Relaxed structures: Fm-3m TiN(100) on F-43m YNiBi(100)

5 cells of TiN(100) on 2 of YNiBi(100), with [031] along [001]; the film is strained by −4.0% and −4.0% in the plane and +1.5% along its normal. The learned potential PET-MAD placed the film on the substrate, for up to three pairs of terminations. DFT then relaxed up to 6 Å on each side of the interface, with the rest of the substrate held and the rest of the film rigid, and the same atoms of each slab alone.

The interface (14 Bi, 30 N, 14 Ni, 30 Ti and 14 Y atoms), relaxed in r2SCAN+rVV10:
102
Lattice="4.5449 4.5449 0 -4.5449 4.5449 0 0 0 48" pbc="T T F"
Ni -2.271 4.554 6.823
Bi 2.27 2.324 7.907
Bi 2.271 6.78 7.909
Y 0.021 4.552 8.05
Y 4.52 4.551 8.05
Ni 0.002 2.277 9.596
Ni 0.002 6.823 9.597
Bi -0.002 0.004 11.218
Y -2.274 2.275 11.181
Bi -0.001 4.547 11.217
Y -2.272 6.816 11.179
Ni -2.273 4.545 12.803
Ni 2.272 4.545 12.803
Y 0 0 14.41
Bi -2.272 2.272 14.41
Bi 2.272 2.272 14.41
Y 0 4.545 14.41
Ni 0 2.272 16.017
Ni 0 6.817 16.017
Bi 0 0 17.623
Y -2.272 2.272 17.623
Y 2.272 2.272 17.623
Bi 0 4.545 17.623
Ni -2.273 4.545 19.23
Ni 2.272 4.545 19.23
Y 0 0 20.837
Bi -2.272 2.272 20.837
Bi 2.272 2.272 20.837
Y 0 4.545 20.837
Ni 0 2.272 22.444
Ni 0 6.817 22.444
Y -2.265 2.267 24.026
Y 2.265 2.269 24.026
Bi -0.007 4.553 24.075
Bi 0.006 9.075 24.075
Ni -2.273 4.538 25.663
Ni 2.271 4.538 25.651
Bi 2.178 2.216 27.203
Bi -2.18 2.31 27.204
Y 0.111 4.715 27.358
Y -0.112 8.898 27.354
Ni -0.001 2.258 28.621
N 3.652 4.066 30.218
N 0.892 4.99 30.215
Ti 1.835 3.168 30.332
Ti 2.709 5.888 30.333
N -2.73 3.174 30.389
N -1.816 5.881 30.388
Ti 0 6.801 30.428
N 0 2.255 30.46
Ti -0.929 4.077 30.452
Ti -3.617 4.979 30.452
Ti 0 2.255 32.517
N 1.818 3.168 32.453
N -0.907 4.074 32.486
Ti 3.629 4.076 32.495
N -3.639 4.98 32.486
Ti 0.915 4.979 32.495
N 2.726 5.887 32.453
N -0.001 6.8 32.471
Ti -2.723 3.159 32.551
Ti -1.823 5.895 32.55
Ti 1.82 3.159 34.622
Ti -0.907 4.074 34.632
Ti -3.639 4.979 34.632
Ti 2.724 5.895 34.622
Ti 0 6.799 34.603
N 0 2.254 34.654
N -2.727 3.161 34.679
N 3.634 4.074 34.652
N 0.91 4.979 34.652
N -1.819 5.893 34.679
Ti 0 2.255 36.808
Ti -2.727 3.164 36.808
N 1.818 3.162 36.78
N -0.909 4.072 36.78
Ti 3.636 4.073 36.808
N -3.636 4.98 36.78
Ti 0.909 4.982 36.808
Ti -1.818 5.891 36.808
N 2.727 5.889 36.78
N 0 6.798 36.78
N -0.001 2.253 38.935
N -2.728 3.162 38.935
Ti 1.815 3.162 38.916
Ti -0.912 4.071 38.916
N 3.635 4.071 38.935
Ti -3.639 4.98 38.916
N 0.908 4.98 38.935
N -1.819 5.889 38.935
Ti 2.724 5.889 38.916
Ti -0.003 6.798 38.916
Ti -0.002 2.254 40.955
Ti -2.728 3.163 40.955
Ti 3.634 4.072 40.955
Ti 0.907 4.981 40.955
Ti -1.82 5.89 40.955
N 1.817 3.164 41.183
N -0.91 4.073 41.183
N -3.637 4.982 41.183
N 2.726 5.891 41.183
N -0.001 6.8 41.183

The slab of F-43m YNiBi(100) alone (14 Bi, 14 Ni and 14 Y atoms), relaxed in r2SCAN+rVV10:
42
Lattice="4.5449 4.5449 0 -4.5449 4.5449 0 0 0 35.84" pbc="T T F"
Ni -2.271 4.554 7.118
Bi 2.27 2.324 8.202
Bi 2.271 6.78 8.204
Y 0.021 4.552 8.345
Y 4.52 4.551 8.345
Ni 0.002 2.277 9.891
Ni 0.002 6.823 9.892
Bi -0.002 0.004 11.513
Y -2.274 2.275 11.476
Bi -0.001 4.547 11.512
Y -2.272 6.816 11.474
Ni -2.273 4.545 13.098
Ni 2.272 4.545 13.098
Y 0 0 14.704
Bi -2.272 2.272 14.704
Bi 2.272 2.272 14.704
Y 0 4.545 14.704
Ni 0 2.272 16.311
Ni 0 6.817 16.311
Bi 0 0 17.918
Y -2.272 2.272 17.918
Y 2.272 2.272 17.918
Bi 0 4.545 17.918
Ni -2.273 4.545 19.525
Ni 2.272 4.545 19.525
Y 0 0 21.132
Bi -2.272 2.272 21.132
Bi 2.272 2.272 21.132
Y 0 4.545 21.132
Ni 0 2.272 22.739
Ni 0 6.817 22.739
Bi -0.001 4.552 24.326
Bi -0.001 9.081 24.326
Y -2.262 2.271 24.363
Y 2.26 2.272 24.363
Ni -2.273 4.544 25.919
Ni 2.271 4.544 25.918
Y -0.001 4.563 27.487
Y -0.002 9.068 27.487
Bi -2.21 6.815 27.646
Bi 2.207 6.816 27.645
Ni -0.002 2.269 28.686

The strained slab of Fm-3m TiN(100) alone (30 N and 30 Ti atoms), relaxed in r2SCAN+rVV10:
60
Lattice="4.5449 4.5449 0 -4.5449 4.5449 0 0 0 24" pbc="T T F"
N 0 2.252 6.553
N -2.727 3.16 6.553
N 3.636 4.069 6.553
N 0.909 4.978 6.553
N -1.818 5.887 6.553
Ti 1.818 3.16 6.765
Ti -0.909 4.069 6.765
Ti -3.636 4.978 6.765
Ti 2.727 5.887 6.765
Ti 0 6.796 6.765
Ti 0 2.251 8.819
Ti -2.727 3.16 8.819
N 1.818 3.16 8.757
N -0.909 4.069 8.757
Ti 3.636 4.069 8.819
N -3.636 4.978 8.757
Ti 0.909 4.978 8.819
Ti -1.818 5.887 8.819
N 2.727 5.887 8.757
N 0 6.796 8.757
Ti 1.818 3.16 10.862
Ti -0.908 4.069 10.862
Ti -3.636 4.978 10.862
Ti 2.727 5.887 10.862
Ti 0 6.796 10.862
N 0 2.251 10.957
N -2.727 3.16 10.957
N 3.636 4.069 10.957
N 0.909 4.978 10.957
N -1.818 5.887 10.957
Ti 0 2.252 13.088
Ti -2.727 3.161 13.088
N 1.819 3.159 13.06
N -0.908 4.069 13.06
Ti 3.636 4.07 13.088
N -3.635 4.977 13.06
Ti 0.909 4.979 13.088
Ti -1.818 5.888 13.088
N 2.728 5.886 13.06
N 0.001 6.795 13.06
N -0.001 2.25 15.216
N -2.728 3.159 15.216
Ti 1.815 3.159 15.196
Ti -0.911 4.068 15.196
N 3.635 4.068 15.216
Ti -3.638 4.977 15.196
N 0.908 4.977 15.216
N -1.819 5.886 15.216
Ti 2.724 5.886 15.196
Ti -0.003 6.795 15.196
Ti -0.001 2.251 17.236
Ti -2.728 3.16 17.236
Ti 3.635 4.069 17.236
Ti 0.908 4.978 17.236
Ti -1.819 5.887 17.236
N 1.817 3.161 17.464
N -0.91 4.07 17.464
N -3.637 4.979 17.464
N 2.726 5.888 17.464
N -0.001 6.797 17.464
